Relaxed point defects in CHfSc3N4 (Cmmm)

Each is one defect in a periodic cell, named by the atoms that it adds and removes. Nearby atoms may have rearranged, and its site needn't be the most stable one. Unless it was free, the lattice is the bulk crystal's, which may come from another functional.

One interstitial He atom (C8HeHf8N32Sc24), relaxed in r2SCAN with the lattice free:
73
Lattice="-8.8471 0 0 13.2706 0 -8.8417 19.9059 -12.7861 -13.2626" pbc="T T T"
C 19.905 -12.17 -17.686
C 24.369 -12.17 -17.686
Hf 19.924 -9.973 -17.666
Hf 24.349 -9.973 -17.666
N 22.137 -9.751 -17.665
N 17.713 -9.746 -17.665
Sc 17.713 -9.785 -15.455
Sc 22.137 -9.775 -15.455
N 15.501 -9.739 -15.455
N 19.926 -9.739 -15.455
N 17.713 -7.577 -15.455
N 22.137 -7.576 -15.455
Sc 15.503 -7.538 -15.455
Sc 19.924 -7.538 -15.455
C 11.058 -12.17 -13.224
C 15.522 -12.17 -13.224
Hf 11.077 -9.973 -13.244
Hf 15.502 -9.973 -13.244
N 13.29 -9.751 -13.245
N 17.713 -9.746 -13.245
N 11.078 -7.526 -13.245
Sc 13.29 -7.523 -13.244
N 15.502 -7.525 -13.245
Sc 17.713 -7.524 -13.245
Sc 11.078 -5.27 -13.245
N 13.29 -5.268 -13.245
Sc 15.502 -5.27 -13.245
N 17.713 -5.267 -13.245
Sc 8.866 -9.787 -11.035
Sc 13.29 -9.787 -11.034
N 11.078 -9.734 -11.034
N 15.502 -9.735 -11.034
N 8.866 -7.576 -11.034
N 13.29 -7.576 -11.035
Sc 11.078 -7.539 -11.034
Sc 15.502 -7.539 -11.034
Sc 8.866 -5.255 -11.035
Sc 13.29 -5.255 -11.034
N 11.078 -5.217 -11.034
N 15.502 -5.22 -11.034
N 8.866 -3.054 -11.034
N 13.29 -3.054 -11.035
Sc 11.078 -3.009 -11.034
Sc 15.502 -3.012 -11.034
Sc 4.443 -7.524 -8.824
N 6.655 -7.525 -8.824
Sc 8.866 -7.523 -8.825
N 11.078 -7.526 -8.824
N 4.443 -5.267 -8.824
Sc 6.654 -5.27 -8.824
N 8.866 -5.268 -8.824
Sc 11.078 -5.27 -8.824
N 6.655 -3.042 -8.824
N 11.078 -3.048 -8.824
Hf 4.441 -2.823 -8.822
Hf 8.868 -2.822 -8.823
C 4.419 -0.625 -8.799
C 8.89 -0.625 -8.799
Sc 4.443 -5.255 -6.614
Sc 8.866 -5.255 -6.614
N 2.231 -5.219 -6.613
N 6.654 -5.219 -6.614
N 4.443 -3.061 -6.614
N 8.866 -3.061 -6.614
Sc 2.231 -3.007 -6.613
Sc 6.655 -3.007 -6.614
N -2.192 -3.048 -4.403
N 2.231 -3.042 -4.403
Hf 0.017 -2.822 -4.404
Hf 4.445 -2.823 -4.405
C -0.005 -0.625 -4.428
C 4.467 -0.625 -4.428
He 2.231 -0.63 -2.193
